Relaxed point defects in Na2BeH4 (P21/m)

Each is one defect in a periodic cell, named by the atoms that it adds and removes. Nearby atoms may have rearranged, and its site needn't be the most stable one. Unless it was free, the lattice is the bulk crystal's, which may come from another functional.

One interstitial H atom (Be12H49Na24, charge +1), loosely relaxed in r2SCAN+rVV10:
85
Lattice="0 -9.8933 0 6.6815 -4.9467 -6.1937 8.2531 -4.9467 6.7969" pbc="T T T"
H 5.896 -5.158 -4.908
H 6.33 -14.414 -4.826
H 6.352 -9.6 -4.71
H 6.541 -7.307 -4.62
Be 7.242 -8.531 -4.357
H 6.643 -12.32 -4.198
Be 7.83 -12.91 -3.699
Na 4.649 -8.475 -3.267
H 8.661 -11.739 -3.128
Na 9.766 -8.56 -3.141
H 4.295 -6.118 -3.05
Na 4.828 -3.557 -3.136
Na 10.043 -13.993 -2.96
H 4.132 -10.994 -3.048
H 7.47 -8.603 -2.933
H 9.296 -16.205 -2.803
H 7.603 -13.851 -2.659
Na 6.596 -10.693 -2.663
Na 6.974 -6.211 -2.604
Be 9.111 -11.437 -1.714
H 9.871 -10.226 -1.721
Be 4.25 -10.989 -1.605
Be 4.456 -6.113 -1.615
Be 9.489 -16.242 -1.373
H 10.011 -12.461 -1.307
H 5.073 -9.867 -1.258
H 5.236 -7.266 -1.276
H 5.274 -4.985 -1.271
H 5.006 -12.155 -1.249
H 10.276 -7.511 -1.069
H 10.285 -15.109 -1.023
H 2.99 -10.916 -0.932
H 3.192 -6.105 -0.884
H 7.979 -11.301 -0.837
H 8.226 -6.335 -0.652
H 12.973 -11.13 -0.587
H 13.139 -16.069 -0.522
Na 13.348 -18.508 -0.113
Na 3.777 -3.766 -0.104
Na 8.63 -13.785 -0.034
Na 8.771 -8.771 0.022
Na 3.772 -8.522 -0.032
Na 13.668 -13.629 0.197
Na 1.238 -1.242 0.253
Na 1.157 -6.095 0.377
Na 11.014 -11.371 0.498
Na 6.168 -11.215 0.519
Na 6.274 -6.224 0.59
Na 11.249 -16.06 0.822
H 1.798 -3.667 1.075
H 6.815 -13.716 1.324
H 6.939 -8.795 1.344
H 11.741 -13.526 1.444
H 1.957 -8.496 1.42
H 11.952 -8.361 1.597
H 4.805 -12.526 1.746
H 4.867 -9.878 1.75
H 10.027 -9.826 1.687
H 4.912 -7.596 1.743
H 9.615 -12.511 1.755
H 4.753 -4.906 1.781
H 9.752 -14.778 1.895
H 9.749 -7.56 1.901
Be 5.692 -8.751 2.074
Be 5.59 -3.78 2.088
Be 10.475 -13.579 2.163
Be 10.656 -8.632 2.194
Na 8.122 -13.582 3.334
Na 8.156 -8.666 3.37
H 7.609 -11.209 3.547
H 5.849 -8.744 3.516
H 7.49 -6.165 3.501
H 5.809 -3.739 3.527
H 10.632 -13.471 3.591
H 10.732 -8.724 3.638
Na 5.163 -6.255 3.564
Na 5.315 -11.245 3.667
Na 10.085 -16.06 3.797
Na 10.223 -11.103 3.794
Be 7.598 -6.175 4.938
Be 7.742 -11.144 4.982
H 8.342 -14.914 5.348
H 8.508 -9.982 5.299
H 8.39 -7.31 5.305
H 8.493 -12.284 5.419
